Relaxed crystal structures

SrEuTi2O6 (Cmmm), relaxed in r2SCAN:
{"group": "Cmmm", "cell": {"a": 7.775, "b": 7.797, "c": 3.917}, "sites": [["Sr", "2a", 0, 0, 0], ["Eu", "2b", 0.5, 0, 0], ["Ti", "4f", 0.25, 0.25, 0.5], ["O", "4e", 0.25, 0.25, 0], ["O", "4h", 0.2755, 0, 0.5], ["O", "4j", 0, 0.2284, 0.5]]}

SrEuZr2O6 (Imm2), relaxed in r2SCAN:
{"group": "Imm2", "cell": {"a": 5.814, "b": 8.163, "c": 5.835}, "sites": [["Sr", "2a", 0, 0, 0.503], ["Eu", "2b", 0, 0.5, 0.4769], ["Zr", "4d", 0, 0.2499, -0.0078], ["O", "2a", 0, 0, 0.077], ["O", "2b", 0, 0.5, 0.9017], ["O", "8e", 0.248, 0.2987, 0.2445]]}

SrEu(CO3)2 (Pm), relaxed in r2SCAN:
{"group": "Pm", "cell": {"a": 4.298, "b": 5.071, "c": 6.491, "beta": 110.63}, "sites": [["Sr", "1a", 0.35, 0, 0.71], ["Eu", "1b", 0.6774, 0.5, 0.2544], ["C", "1a", 0.2699, 0, 0.2364], ["C", "1b", 0.7587, 0.5, 0.728], ["O", "1a", 0.4517, 0, 0.1152], ["O", "1b", 0.5789, 0.5, 0.8505], ["O", "2c", 0.1902, 0.2199, 0.3032], ["O", "2c", 0.8376, 0.2802, 0.6606]]}

SrEu(SO3)2 (Pm), relaxed in r2SCAN:
{"group": "Pm", "cell": {"a": 4.431, "b": 5.267, "c": 6.615, "beta": 114.62}, "sites": [["Sr", "1a", 0.34, 0, 0.71], ["Eu", "1b", 0.5719, 0.5, 0.2616], ["S", "1a", 0.0516, 0, 0.1586], ["S", "1b", 0.8669, 0.5, 0.8166], ["O", "1a", 0.3671, 0, 0.1153], ["O", "1b", 0.5542, 0.5, 0.8628], ["O", "2c", 0.097, 0.2291, 0.3118], ["O", "2c", 0.8194, 0.2714, 0.6628]]}

SrEuSiO4 (Cmcm), relaxed in r2SCAN:
{"group": "Cmcm", "cell": {"a": 5.867, "b": 9.559, "c": 7.446}, "sites": [["Sr", "4a", 0, 0, 0], ["Eu", "4c", 0, 0.3197, 0.25], ["Si", "4c", 0, 0.6502, 0.25], ["O", "8f", 0, 0.2516, 0.5722], ["O", "8g", 0.2235, 0.5449, 0.25]]}

SrEuP2O6 (P3m1), relaxed in r2SCAN:
{"group": "P3m1", "cell": {"a": 5.409, "c": 5.526}, "sites": [["Sr", "1c", "2/3", "1/3", 0.327], ["Eu", "1b", "1/3", "2/3", 0.623], ["P", "1a", 0, 0, 0.1733], ["P", "1a", 0, 0, 0.784], ["O", "3d", 0.1572, 0.8428, 0.2506], ["O", "3d", 0.8428, 0.1572, 0.7068]]}

SrEu(CO3)2 (R3m), relaxed in r2SCAN:
{"group": "R3m", "cell": {"a": 5.122, "c": 16.824}, "sites": [["Sr", "3a", 0, 0, 0], ["Eu", "3a", 0, 0, 0.4998], ["C", "3a", 0, 0, 0.2203], ["C", "3a", 0, 0, 0.7208], ["O", "9b", 0.8551, 0.1449, 0.2184], ["O", "9b", 0.8551, 0.1449, 0.7189]]}

SrEu(CO3)2 (R-3), relaxed in r2SCAN:
{"group": "R-3", "cell": {"a": 5.206, "c": 18.343}, "sites": [["Sr", "3a", 0, 0, 0], ["Eu", "3b", 0, 0, 0.5], ["C", "6c", 0, 0, 0.2499], ["O", "18f", 0.2465, -0.0018, 0.2499]]}

SrEu(CO3)2 (Pmm2), relaxed in r2SCAN:
{"group": "Pmm2", "cell": {"a": 4.983, "b": 5.218, "c": 4.447}, "sites": [["Sr", "1b", 0, 0.5, 0.35], ["C", "1a", 0, 0, -0.0275], ["O", "1a", 0, 0, 0.2633], ["O", "2g", 0, 0.2142, 0.83], ["Eu", "1c", 0.5, 0, 0.5865], ["C", "1d", 0.5, 0.5, 0.963], ["O", "1d", 0.5, 0.5, 0.6723], ["O", "2h", 0.5, 0.2858, 0.1051]]}

SrEu(CO3)2 (P3m1), relaxed in r2SCAN:
{"group": "P3m1", "cell": {"a": 5.086, "c": 5.773}, "sites": [["Sr", "1b", "1/3", "2/3", 0], ["Eu", "1c", "2/3", "1/3", 0.4991], ["C", "1a", 0, 0, 0.1615], ["C", "1a", 0, 0, 0.6605], ["O", "3d", 0.854, 0.146, 0.1583], ["O", "3d", 0.1459, 0.8541, 0.6569]]}
